Relaxed structures: Li2RaGeSe4

In Li2RaGeSe4, every Ge atom was replaced by Si or Pb. Each began in the structure of Li2RaGeSe4, and the atoms and the lattice relaxed within its symmetry.

Li2RaGeSe4 (I-42m), relaxed in rVV10 (VASP):
{"group": "I-42m", "cell": {"a": 7.111, "c": 8.689}, "sites": [["Ge", "2b", 0, 0, 0.5], ["Li", "4d", 0, 0.5, 0.25], ["Ra", "2a", 0, 0, 0], ["Se", "8i", 0.1953, 0.1953, 0.3367]]}

Li2RaGeSe4 (I-42m), relaxed in r2SCAN+SOC (our DFT code):
{"group": "I-42m", "cell": {"a": 7.062, "c": 8.632}, "sites": [["Ge", "2b", 0, 0, 0.5], ["Li", "4d", 0, 0.5, 0.25], ["Ra", "2a", 0, 0, 0], ["Se", "8i", 0.1921, 0.1921, 0.3401]]}

Li2RaGeSe4 (I-42m), relaxed in HISS (our DFT code):
{"group": "I-42m", "cell": {"a": 7.021, "c": 8.621}, "sites": [["Ge", "2b", 0, 0, 0.5], ["Li", "4d", 0, 0.5, 0.25], ["Ra", "2a", 0, 0, 0], ["Se", "8i", 0.191, 0.191, 0.3406]]}

Li2RaSiSe4 (I-42m), relaxed in r2SCAN+SOC (our DFT code):
{"group": "I-42m", "cell": {"a": 7.002, "c": 8.579}, "sites": [["Li", "4d", 0, 0.5, 0.25], ["Ra", "2a", 0, 0, 0], ["Se", "8i", 0.1875, 0.1875, 0.3455], ["Si", "2b", 0, 0, 0.5]]}

Li2RaSiSe4 (I-42m), relaxed in HISS (our DFT code):
{"group": "I-42m", "cell": {"a": 6.963, "c": 8.562}, "sites": [["Li", "4d", 0, 0.5, 0.25], ["Ra", "2a", 0, 0, 0], ["Se", "8i", 0.1867, 0.1867, 0.3457], ["Si", "2b", 0, 0, 0.5]]}

Li2RaPbSe4 (I-42m), relaxed in rVV10 (VASP):
{"group": "I-42m", "cell": {"a": 7.292, "c": 8.877}, "sites": [["Li", "4d", 0, 0.5, 0.25], ["Pb", "2b", 0, 0, 0.5], ["Ra", "2a", 0, 0, 0], ["Se", "8i", 0.2106, 0.2106, 0.3191]]}

Li2RaPbSe4 (I-42m), relaxed in r2SCAN+SOC (our DFT code):
{"group": "I-42m", "cell": {"a": 7.244, "c": 8.827}, "sites": [["Li", "4d", 0, 0.5, 0.25], ["Pb", "2b", 0, 0, 0.5], ["Ra", "2a", 0, 0, 0], ["Se", "8i", 0.2067, 0.2067, 0.3237]]}

Li2RaPbSe4 (I-42m), relaxed in HISS (our DFT code):
{"group": "I-42m", "cell": {"a": 7.199, "c": 8.802}, "sites": [["Li", "4d", 0, 0.5, 0.25], ["Pb", "2b", 0, 0, 0.5], ["Ra", "2a", 0, 0, 0], ["Se", "8i", 0.205, 0.205, 0.3251]]}

Li2RaPbSe4 (I-42m), held on the lattice of Li2RaGeSe4, relaxed in r2SCAN (our DFT code):
{"group": "I-42m", "cell": {"a": 7.064, "c": 8.639}, "sites": [["Li", "4d", 0, 0.5, 0.25], ["Pb", "2b", 0, 0, 0.5], ["Ra", "2a", 0, 0, 0], ["Se", "8i", 0.2097, 0.2097, 0.3205]]}

Li2RaPbSe4 (I-42m), held on the lattice of Li2RaGeSe4, relaxed in PBEsol (our DFT code):
{"group": "I-42m", "cell": {"a": 7.005, "c": 8.46}, "sites": [["Li", "4d", 0, 0.5, 0.25], ["Pb", "2b", 0, 0, 0.5], ["Ra", "2a", 0, 0, 0], ["Se", "8i", 0.2118, 0.2118, 0.3166]]}

Li2RaPbSe4 (I-42m), held on the lattice of Li2RaGeSe4, relaxed in r2SCAN+SOC (our DFT code):
{"group": "I-42m", "cell": {"a": 7.061, "c": 8.632}, "sites": [["Li", "4d", 0, 0.5, 0.25], ["Pb", "2b", 0, 0, 0.5], ["Ra", "2a", 0, 0, 0], ["Se", "8i", 0.2095, 0.2095, 0.3208]]}

Li2RaPbSe4 (I-42m), held on the lattice of Li2RaGeSe4, relaxed in MS0 (VASP):
{"group": "I-42m", "cell": {"a": 7.019, "c": 8.688}, "sites": [["Li", "4d", 0, 0.5, 0.25], ["Pb", "2b", 0, 0, 0.5], ["Ra", "2a", 0, 0, 0], ["Se", "8i", 0.2101, 0.2101, 0.3207]]}

Li2RaPbSe4 (I-42m), held on the lattice of Li2RaGeSe4, relaxed in HISS (our DFT code):
{"group": "I-42m", "cell": {"a": 7.024, "c": 8.61}, "sites": [["Li", "4d", 0, 0.5, 0.25], ["Pb", "2b", 0, 0, 0.5], ["Ra", "2a", 0, 0, 0], ["Se", "8i", 0.2079, 0.2079, 0.3222]]}

Li2RaPbSe4 (I-42m), held on the lattice of Li2RaGeSe4, relaxed in HSE06 (VASP):
{"group": "I-42m", "cell": {"a": 7.034, "c": 8.648}, "sites": [["Li", "4d", 0, 0.5, 0.25], ["Pb", "2b", 0, 0, 0.5], ["Ra", "2a", 0, 0, 0], ["Se", "8i", 0.2089, 0.2089, 0.321]]}
